Relaxed structures from a DFT study of Cl2 adsorbed on bare Ir(111)

They can include metastable forms and reference structures, such as a clean host or a free molecule. Learned potentials proposed many of the starting structures, and made any amorphous part.

A slab (Cl2Ir64), relaxed in r2SCAN+rVV10 with the first 32 atoms held:
66
Lattice="10.8437 0 0 -5.4218 9.3909 0 0 0 24" pbc="T T F"
Ir 0 1.565 5
Ir 2.711 1.565 5
Ir 5.422 1.565 5
Ir 8.133 1.565 5
Ir -1.355 3.913 5
Ir 1.355 3.913 5
Ir 4.066 3.913 5
Ir 6.777 3.913 5
Ir -2.711 6.261 5
Ir 0 6.261 5
Ir 2.711 6.261 5
Ir 5.422 6.261 5
Ir -4.066 8.608 5
Ir -1.355 8.608 5
Ir 1.355 8.608 5
Ir 4.066 8.608 5
Ir 1.355 0.783 7.213
Ir 4.066 0.783 7.213
Ir 6.777 0.783 7.213
Ir 9.488 0.783 7.213
Ir 0 3.13 7.213
Ir 2.711 3.13 7.213
Ir 5.422 3.13 7.213
Ir 8.133 3.13 7.213
Ir -1.355 5.478 7.213
Ir 1.355 5.478 7.213
Ir 4.066 5.478 7.213
Ir 6.777 5.478 7.213
Ir -2.711 7.826 7.213
Ir 0 7.826 7.213
Ir 2.711 7.826 7.213
Ir 5.422 7.826 7.213
Ir 5.426 0.012 9.421
Ir -1.354 2.345 9.384
Ir 1.364 2.343 9.387
Ir 4.079 2.344 9.407
Ir 6.77 2.34 9.41
Ir -2.708 4.693 9.386
Ir 0.005 4.721 9.413
Ir 2.719 4.692 9.393
Ir 5.428 4.69 9.386
Ir -4.063 7.04 9.384
Ir -1.348 7.044 9.385
Ir 1.357 7.045 9.389
Ir 4.07 7.042 9.387
Ir -5.418 9.389 9.385
Ir -2.682 9.377 9.418
Ir 2.692 9.377 9.42
Ir -0.002 1.568 11.561
Ir 2.677 1.57 11.557
Ir 5.425 1.595 11.617
Ir 8.168 1.569 11.557
Ir -1.356 3.905 11.559
Ir 1.359 3.899 11.561
Ir 4.055 3.935 11.558
Ir 6.798 3.931 11.553
Ir -2.738 6.245 11.558
Ir 0.004 6.21 11.587
Ir 2.748 6.246 11.557
Ir 5.428 6.262 11.561
Ir -4.081 8.606 11.561
Ir -1.408 8.621 11.585
Ir 1.412 8.617 11.588
Ir 4.088 8.608 11.564
Cl 0.006 7.809 13.455
Cl 5.31 1.909 13.908

A slab (Cl2Ir64), relaxed in r2SCAN+rVV10 with the first 32 atoms held:
66
Lattice="10.8437 0 0 -5.4218 9.3909 0 0 0 24" pbc="T T F"
Ir 0 1.565 5
Ir 2.711 1.565 5
Ir 5.422 1.565 5
Ir 8.133 1.565 5
Ir -1.355 3.913 5
Ir 1.355 3.913 5
Ir 4.066 3.913 5
Ir 6.777 3.913 5
Ir -2.711 6.261 5
Ir 0 6.261 5
Ir 2.711 6.261 5
Ir 5.422 6.261 5
Ir -4.066 8.608 5
Ir -1.355 8.608 5
Ir 1.355 8.608 5
Ir 4.066 8.608 5
Ir 1.355 0.783 7.213
Ir 4.066 0.783 7.213
Ir 6.777 0.783 7.213
Ir 9.488 0.783 7.213
Ir 0 3.13 7.213
Ir 2.711 3.13 7.213
Ir 5.422 3.13 7.213
Ir 8.133 3.13 7.213
Ir -1.355 5.478 7.213
Ir 1.355 5.478 7.213
Ir 4.066 5.478 7.213
Ir 6.777 5.478 7.213
Ir -2.711 7.826 7.213
Ir 0 7.826 7.213
Ir 2.711 7.826 7.213
Ir 5.422 7.826 7.213
Ir -1.347 2.348 9.381
Ir 1.383 2.33 9.417
Ir 4.072 2.345 9.384
Ir 6.761 2.329 9.415
Ir -2.704 4.693 9.382
Ir 0.006 4.691 9.383
Ir 2.718 4.696 9.384
Ir 5.427 4.715 9.419
Ir -4.062 7.041 9.389
Ir 1.36 7.039 9.385
Ir 4.074 7.04 9.389
Ir -1.349 7.064 9.419
Ir -5.418 9.385 9.387
Ir -2.724 9.377 9.424
Ir 0.005 9.389 9.386
Ir 2.738 9.373 9.421
Ir -0.013 1.601 11.557
Ir 2.672 1.601 11.589
Ir 5.464 1.588 11.583
Ir 8.144 1.579 11.562
Ir -1.356 3.911 11.561
Ir 1.353 3.922 11.562
Ir 4.06 3.937 11.556
Ir 6.795 3.904 11.561
Ir -2.678 6.226 11.555
Ir 0.01 6.244 11.563
Ir 2.683 6.239 11.56
Ir 5.434 6.208 11.591
Ir -4.054 8.61 11.575
Ir -1.336 8.556 11.588
Ir 1.378 8.584 11.557
Ir 4.028 8.635 11.592
Cl 4.08 0.783 13.476
Cl 5.443 7.825 13.484

A slab (Cl2Ir64), relaxed in rev-vdW-DF2 with the first 32 atoms held:
66
Lattice="10.9141 0 0 -5.4571 9.4519 0 0 0 24.156" pbc="T T F"
Ir 0 1.575 5.033
Ir 2.729 1.575 5.033
Ir 5.457 1.575 5.033
Ir 8.186 1.575 5.033
Ir -1.364 3.938 5.033
Ir 1.364 3.938 5.033
Ir 4.092 3.938 5.033
Ir 6.821 3.938 5.033
Ir -2.729 6.302 5.033
Ir 0 6.302 5.033
Ir 2.729 6.302 5.033
Ir 5.457 6.302 5.033
Ir -4.092 8.664 5.033
Ir -1.364 8.664 5.033
Ir 1.364 8.664 5.033
Ir 4.092 8.664 5.033
Ir 1.364 0.788 7.26
Ir 4.092 0.788 7.26
Ir 6.821 0.788 7.26
Ir 9.55 0.788 7.26
Ir 0 3.15 7.26
Ir 2.729 3.15 7.26
Ir 5.457 3.15 7.26
Ir 8.186 3.15 7.26
Ir -1.364 5.514 7.26
Ir 1.364 5.514 7.26
Ir 4.092 5.514 7.26
Ir 6.821 5.514 7.26
Ir -2.729 7.877 7.26
Ir 0 7.877 7.26
Ir 2.729 7.877 7.26
Ir 5.457 7.877 7.26
Ir -1.358 2.363 9.441
Ir 4.098 2.36 9.446
Ir -2.722 4.724 9.442
Ir 0.006 4.722 9.443
Ir 2.734 4.726 9.444
Ir 1.368 7.085 9.445
Ir -5.454 9.447 9.449
Ir 0.004 9.451 9.448
Ir 1.391 2.347 9.475
Ir 6.805 2.345 9.473
Ir 5.462 4.746 9.477
Ir -4.09 7.087 9.452
Ir -1.358 7.11 9.476
Ir 4.1 7.086 9.452
Ir -2.741 9.439 9.483
Ir 2.754 9.436 9.479
Ir -0.014 1.611 11.632
Ir 8.197 1.591 11.637
Ir -1.365 3.937 11.636
Ir 1.36 3.949 11.637
Ir 6.839 3.93 11.636
Ir 4.086 3.962 11.63
Ir -2.697 6.267 11.63
Ir 0.01 6.285 11.639
Ir 2.701 6.281 11.634
Ir 1.385 8.641 11.632
Ir -4.078 8.668 11.647
Ir 2.688 1.612 11.661
Ir 5.5 1.599 11.656
Ir 5.467 6.247 11.662
Ir -1.345 8.611 11.661
Ir 4.052 8.692 11.663
Cl 4.109 0.79 13.562
Cl 5.479 7.874 13.569

A slab (Cl2Ir64), relaxed in vdW-DF2 with the first 32 atoms held:
66
Lattice="11.2731 0 0 -5.6365 9.7628 0 0 0 24.9504" pbc="T T F"
Ir 0 1.627 5.198
Ir 2.818 1.627 5.198
Ir 5.637 1.627 5.198
Ir 8.455 1.627 5.198
Ir -1.409 4.068 5.198
Ir 1.409 4.068 5.198
Ir 4.227 4.068 5.198
Ir 7.045 4.068 5.198
Ir -2.818 6.509 5.198
Ir 0 6.509 5.198
Ir 2.818 6.509 5.198
Ir 5.637 6.509 5.198
Ir -4.227 8.949 5.198
Ir -1.409 8.949 5.198
Ir 1.409 8.949 5.198
Ir 4.227 8.949 5.198
Ir 1.409 0.814 7.499
Ir 4.227 0.814 7.499
Ir 7.045 0.814 7.499
Ir 9.864 0.814 7.499
Ir 0 3.254 7.499
Ir 2.818 3.254 7.499
Ir 5.637 3.254 7.499
Ir 8.455 3.254 7.499
Ir -1.409 5.695 7.499
Ir 1.409 5.695 7.499
Ir 4.227 5.695 7.499
Ir 7.045 5.695 7.499
Ir -2.818 8.136 7.499
Ir 0 8.136 7.499
Ir 2.818 8.136 7.499
Ir 5.637 8.136 7.499
Ir -1.405 2.444 9.743
Ir -2.813 4.88 9.744
Ir 0.003 4.878 9.746
Ir 2.822 4.883 9.747
Ir 1.411 7.319 9.748
Ir 5.637 0 9.753
Ir 1.439 2.423 9.788
Ir 4.23 2.437 9.751
Ir 7.016 2.418 9.786
Ir 5.639 4.912 9.792
Ir -4.226 7.322 9.758
Ir 4.233 7.321 9.759
Ir -1.404 7.353 9.792
Ir -2.842 9.746 9.802
Ir 2.848 9.743 9.792
Ir 5.637 9.758 9.755
Ir 8.468 1.649 12.019
Ir -0.021 1.67 12.011
Ir 2.759 1.679 12.039
Ir 5.69 1.659 12.036
Ir -1.412 4.066 12.015
Ir 1.403 4.083 12.019
Ir 4.215 4.096 12.01
Ir 7.067 4.059 12.017
Ir 5.648 6.44 12.043
Ir -2.782 6.467 12.009
Ir 0.012 6.489 12.02
Ir 2.786 6.485 12.014
Ir -1.386 8.879 12.043
Ir 1.43 8.919 12.01
Ir -4.209 8.956 12.027
Ir 4.171 8.989 12.039
Cl 4.267 0.808 14.063
Cl 5.711 8.135 14.074

A slab (Cl2Ir64), relaxed in RPBE with the first 32 atoms held:
66
Lattice="10.9911 0 0 -5.4956 9.5186 0 0 0 24.3264" pbc="T T F"
Ir 0 1.586 5.068
Ir 2.748 1.586 5.068
Ir 5.496 1.586 5.068
Ir 8.244 1.586 5.068
Ir -1.373 3.966 5.068
Ir 1.373 3.966 5.068
Ir 4.121 3.966 5.068
Ir 6.869 3.966 5.068
Ir -2.748 6.346 5.068
Ir 0 6.346 5.068
Ir 2.748 6.346 5.068
Ir 5.496 6.346 5.068
Ir -4.121 8.725 5.068
Ir -1.373 8.725 5.068
Ir 1.373 8.725 5.068
Ir 4.121 8.725 5.068
Ir 1.373 0.794 7.311
Ir 4.121 0.794 7.311
Ir 6.869 0.794 7.311
Ir 9.617 0.794 7.311
Ir 0 3.173 7.311
Ir 2.748 3.173 7.311
Ir 5.496 3.173 7.311
Ir 8.244 3.173 7.311
Ir -1.373 5.553 7.311
Ir 1.373 5.553 7.311
Ir 4.121 5.553 7.311
Ir 6.869 5.553 7.311
Ir -2.748 7.932 7.311
Ir 0 7.932 7.311
Ir 2.748 7.932 7.311
Ir 5.496 7.932 7.311
Ir 5.499 -0.001 9.512
Ir -1.368 2.38 9.504
Ir 1.402 2.363 9.542
Ir 4.127 2.376 9.509
Ir 6.85 2.361 9.539
Ir -2.742 4.758 9.505
Ir 0.005 4.755 9.506
Ir 2.753 4.76 9.507
Ir 5.5 4.782 9.544
Ir -4.119 7.138 9.516
Ir 1.377 7.136 9.508
Ir 4.128 7.137 9.516
Ir -1.368 7.162 9.543
Ir -5.493 9.513 9.513
Ir 2.775 9.501 9.546
Ir -2.763 9.504 9.551
Ir -0.015 1.624 11.709
Ir 2.708 1.624 11.742
Ir 5.538 1.611 11.737
Ir 8.254 1.603 11.716
Ir -1.376 3.965 11.714
Ir 1.369 3.977 11.716
Ir 4.114 3.991 11.708
Ir 6.887 3.958 11.714
Ir -2.715 6.311 11.708
Ir 0.01 6.329 11.717
Ir 2.718 6.324 11.712
Ir 5.505 6.292 11.743
Ir -4.11 8.728 11.727
Ir -1.355 8.673 11.742
Ir 1.394 8.701 11.709
Ir 4.08 8.754 11.744
Cl 4.139 0.796 13.679
Cl 5.517 7.93 13.686
